Relaxed surfaces of Fe2CoGa (F-43m)

Miller indices refer to the conventional cell with roughly a = 5.7 Å. A slab's termination, or an adsorbate's site, needn't be the most stable one. Unless it was free, the lattice is the bulk crystal's, which may come from another functional.

A (110) slab (5 Co, 10 Fe and 5 Ga atoms, net moment 30.7 μB), relaxed in RPBE:
20
Lattice="4.0977 0 0 0 5.795 0 0 0 22.3354" pbc="T T F"
Ga 2.049 4.31 6.868
Fe 2.049 1.477 7.131
Fe 0 5.767 7.053
Co 0 2.913 7.179
Fe 2.049 2.92 9.081
Fe 0 4.371 9.131
Co 2.049 5.783 9.071
Ga 0 1.438 9.151
Fe 2.049 1.44 11.168
Co 0 2.903 11.168
Ga 2.049 4.347 11.168
Fe 0 5.789 11.168
Ga 0 1.438 13.184
Fe 0 4.371 13.204
Fe 2.049 2.92 13.255
Co 2.049 5.783 13.264
Fe 2.049 1.477 15.205
Co 0 2.913 15.157
Fe 0 5.767 15.282
Ga 2.049 4.31 15.467

A (110) slab with O added as an adsorbate (10 Co, 20 Fe, 10 Ga and 1 O atoms, net moment 61.7 μB), relaxed in RPBE with the first 24 atoms held:
41
Lattice="4.0977 5.795 0 -4.0977 5.795 0 0 0 22.3354" pbc="T T F"
Ga -2.049 4.31 5.618
Ga 2.049 4.31 5.618
Fe 0 5.767 5.803
Fe 0 11.562 5.803
Co 0 2.913 5.929
Fe -2.049 7.272 5.881
Fe 2.049 7.272 5.881
Co 0 8.708 5.929
Fe -2.049 2.92 7.831
Fe 2.049 2.92 7.831
Co -2.049 5.783 7.821
Co 2.049 5.783 7.821
Ga 0 1.438 7.901
Fe 0 4.371 7.881
Ga 0 7.233 7.901
Fe 0 10.166 7.881
Co 0 2.903 9.918
Ga -2.049 4.347 9.918
Ga 2.049 4.347 9.918
Fe 0 5.789 9.918
Fe -2.049 7.236 9.918
Fe 2.049 7.236 9.918
Co 0 8.698 9.918
Fe 0 11.584 9.918
Ga 0 1.443 11.929
Ga 0 7.235 11.927
Fe 0 10.153 11.945
Fe -2.045 2.903 12.01
Fe 2.045 2.903 12.01
Fe 0 4.369 11.951
Co -2.053 5.802 12.015
Co 2.053 5.802 12.015
Co 0 8.685 13.9
Co 0 3.014 13.964
Fe 0 5.801 14.016
Fe -2.062 7.252 14.025
Fe 2.062 7.252 14.025
Fe 0 11.464 14.074
Ga -2.051 4.32 14.169
Ga 2.051 4.32 14.169
O 0 1.457 15.037

A (110) slab (10 Co, 20 Fe and 10 Ga atoms, net moment 61.4 μB), relaxed in RPBE with the first 24 atoms held:
40
Lattice="4.0977 5.795 0 -4.0977 5.795 0 0 0 22.3354" pbc="T T F"
Ga -2.049 4.31 5.618
Ga 2.049 4.31 5.618
Fe 0 5.767 5.803
Fe 0 11.562 5.803
Co 0 2.913 5.929
Fe -2.049 7.272 5.881
Fe 2.049 7.272 5.881
Co 0 8.708 5.929
Fe -2.049 2.92 7.831
Fe 2.049 2.92 7.831
Co -2.049 5.783 7.821
Co 2.049 5.783 7.821
Ga 0 1.438 7.901
Fe 0 4.371 7.881
Ga 0 7.233 7.901
Fe 0 10.166 7.881
Co 0 2.903 9.918
Ga -2.049 4.347 9.918
Ga 2.049 4.347 9.918
Fe 0 5.789 9.918
Fe -2.049 7.236 9.918
Fe 2.049 7.236 9.918
Co 0 8.698 9.918
Fe 0 11.584 9.918
Ga 0.003 1.436 11.934
Ga 0.003 7.23 11.933
Fe -2.047 2.92 12.007
Fe 2.052 2.92 12.006
Fe 0.003 4.371 11.954
Co -2.046 5.781 12.011
Co 2.052 5.782 12.016
Fe 0.002 10.167 11.953
Co 0 2.911 13.905
Co 0.001 8.71 13.901
Fe 0.003 5.759 14.031
Fe -2.045 7.264 13.952
Fe 2.046 7.274 13.957
Fe -0.003 11.56 14.035
Ga -2.049 4.313 14.22
Ga 2.048 4.305 14.221
